Relaxed crystal structures

Ba8HfTi7O24 (I4mm), relaxed in r2SCANh:
{"group": "I4mm", "cell": {"a": 7.982, "c": 16.385}, "sites": [["Ba", "8c", 0.2455, 0.2455, 0], ["Ba", "8c", 0.2483, 0.2483, 0.2526], ["Hf", "2a", 0, 0, 0.6262], ["Ti", "2a", 0, 0, 0.1314], ["Ti", "2a", 0, 0, 0.38], ["Ti", "2a", 0, 0, 0.8769], ["Ti", "4b", 0, 0.5, 0.132], ["Ti", "4b", 0, 0.5, 0.381], ["O", "2a", 0, 0, 0.2432], ["O", "2a", 0, 0, 0.4926], ["O", "2a", 0, 0, 0.7496], ["O", "2a", 0, 0, 0.9908], ["O", "4b", 0, 0.5, 0.2429], ["O", "4b", 0, 0.5, 0.491], ["O", "8d", 0.2487, 0, 0.3715], ["O", "8d", 0.2487, 0, 0.1221], ["O", "8d", 0.2513, 0, 0.8717], ["O", "8d", 0.2584, 0, 0.6202]]}

Na2TiTeO6 (R3), relaxed in r2SCANh:
{"group": "R3", "cell": {"a": 5.205, "c": 15.663}, "sites": [["Na", "3a", 0, 0, 0], ["Na", "3a", 0, 0, 0.2811], ["Ti", "3a", 0, 0, 0.4819], ["Te", "3a", 0, 0, 0.7975], ["O", "9b", 0.004, 0.3928, 0.0678], ["O", "9b", 0.06, 0.7102, 0.5398]]}

LiLa3Ti2O9 (P21/c), relaxed in r2SCANh:
{"group": "P2_1/c", "cell": {"a": 7.825, "b": 5.603, "c": 18.338, "beta": 115.09}, "sites": [["Li", "4e", 0.1634, -0.0049, 0.6645], ["La", "4e", 0.0726, 0.5517, 0.3291], ["La", "4e", 0.244, 0.0325, 0.5055], ["La", "4e", 0.4126, 0.5372, 0.6695], ["Ti", "2a", 0, 0, 0], ["Ti", "2b", 0.5, 0, 0], ["Ti", "4e", 0.326, 0.0116, 0.3319], ["O", "4e", 0.0987, 0.722, 0.0658], ["O", "4e", 0.1259, 0.5237, 0.8641], ["O", "4e", 0.1344, 0.1953, 0.0931], ["O", "4e", 0.205, 0.6962, 0.7444], ["O", "4e", 0.225, 0.2171, 0.7696], ["O", "4e", 0.2279, 0.0082, 0.9745], ["O", "4e", 0.4495, 0.5242, 0.1873], ["O", "4e", 0.453, 0.7067, 0.408], ["O", "4e", 0.4699, 0.2195, 0.4323]]}

LiLa3Ti2O9 (P21/c), relaxed in r2SCANh:
{"group": "P2_1/c", "cell": {"a": 13.608, "b": 5.585, "c": 9.571, "beta": 90.05}, "sites": [["Li", "2a", 0, 0, 0], ["Li", "2b", 0.5, 0, 0], ["Ti", "4e", 0.1623, 0.0017, 0.3366], ["Ti", "4e", 0.3378, -0.0092, 0.6698], ["La", "4e", 0.0819, 0.4606, 0.1643], ["La", "4e", 0.4221, 0.4539, 0.8326], ["La", "4e", 0.7529, 0.4706, 0.497], ["O", "4e", 0.0635, 0.0169, 0.199], ["O", "4e", 0.3857, 0.0173, 0.853], ["O", "4e", 0.7235, 0.0179, 0.5256], ["O", "4e", 0.0903, 0.7032, 0.9519], ["O", "4e", 0.4116, 0.7174, 0.6298], ["O", "4e", 0.7517, 0.7144, 0.2876], ["O", "4e", 0.1143, 0.2257, 0.9288], ["O", "4e", 0.4364, 0.1971, 0.6015], ["O", "4e", 0.7769, 0.2118, 0.2656]]}

MgZnTi2O6 (R3), relaxed in r2SCANh:
{"group": "R3", "cell": {"a": 5.048, "c": 13.855}, "sites": [["Mg", "3a", 0, 0, 0], ["Zn", "3a", 0, 0, 0.2844], ["Ti", "3a", 0, 0, 0.4991], ["Ti", "3a", 0, 0, 0.7896], ["O", "9b", 0.0166, 0.6479, 0.0669], ["O", "9b", 0.0404, 0.3506, 0.5589]]}

NaAl5Ti2O12 (Pbam), relaxed in r2SCANh:
{"group": "Pbam", "cell": {"a": 9.047, "b": 15.306, "c": 2.909}, "sites": [["Na", "2a", 0, 0, 0], ["Al", "2d", 0, 0.5, 0.5], ["Al", "4g", 0.1881, 0.3535, 0], ["Al", "4h", 0.0134, 0.8014, 0.5], ["Ti", "4g", 0.2325, 0.643, 0], ["O", "4g", 0.1077, 0.5508, 0], ["O", "4g", 0.1057, 0.2472, 0], ["O", "4g", 0.117, 0.8522, 0], ["O", "4h", 0.1408, 0.705, 0.5], ["O", "4h", 0.132, 0.4059, 0.5], ["O", "4h", 0.1316, 0.1054, 0.5]]}

MgTiO3 (R-3), relaxed in r2SCANh:
{"group": "R-3", "cell": {"a": 5.04, "c": 13.839}, "sites": [["Mg", "6c", 0, 0, 0.1452], ["Ti", "6c", 0, 0, 0.3558], ["O", "18f", 0.0177, 0.3719, 0.9201]]}

MgTiO3 (R-3), relaxed in PBE0:
{"group": "R-3", "cell": {"a": 5.042, "c": 13.866}, "sites": [["Mg", "6c", 0, 0, 0.1448], ["Ti", "6c", 0, 0, 0.3553], ["O", "18f", 0.0173, 0.3726, 0.9205]]}
